Relaxed structures: Cs4HFI2

In Cs4HFI2, one F atom in 4 was replaced by O, S or Cl. All runs used one cell of 32 atoms, in which the atoms and the lattice relaxed.

O substituting for F in Cs4HFI2 (Cmmm), 1 in 4, spin-polarized, relaxed in PBE (Quantum ESPRESSO):
{"group": "Immm", "cell": {"a": 12.442, "b": 13.043, "c": 17.336}, "sites": [["Cs", "8l", 0, 0.1646, 0.1253], ["Cs", "8l", 0, 0.165, 0.3754], ["Cs", "8m", 0.1604, 0.5, 0.3762], ["Cs", "8m", 0.1637, 0.5, 0.1297], ["F", "2b", 0, 0.5, 0.5], ["F", "4j", 0, 0.5, 0.2538], ["H", "2a", 0, 0, 0], ["H", "2c", 0, 0, 0.5], ["H", "4i", 0, 0, 0.2509], ["I", "8k", 0.25, 0.25, 0.25], ["I", "8n", 0.2485, 0.2512, 0], ["O", "2d", 0, 0.5, 0]]}

Cl substituting for F in Cs4HFI2 (Cmmm), 1 in 4, relaxed in PBE (Quantum ESPRESSO):
{"group": "Immm", "cell": {"a": 12.538, "b": 13.014, "c": 17.527}, "sites": [["Cl", "2c", 0, 0, 0.5], ["Cs", "8l", 0, 0.3326, 0.3767], ["Cs", "8l", 0, 0.3339, 0.124], ["Cs", "8m", 0.1596, 0, 0.1204], ["Cs", "8m", 0.1738, 0, 0.3578], ["F", "2a", 0, 0, 0], ["F", "4i", 0, 0, 0.2422], ["H", "2b", 0, 0.5, 0.5], ["H", "2d", 0, 0.5, 0], ["H", "4j", 0, 0.5, 0.2491], ["I", "8k", 0.25, 0.25, 0.25], ["I", "8n", 0.2467, 0.2483, 0]]}
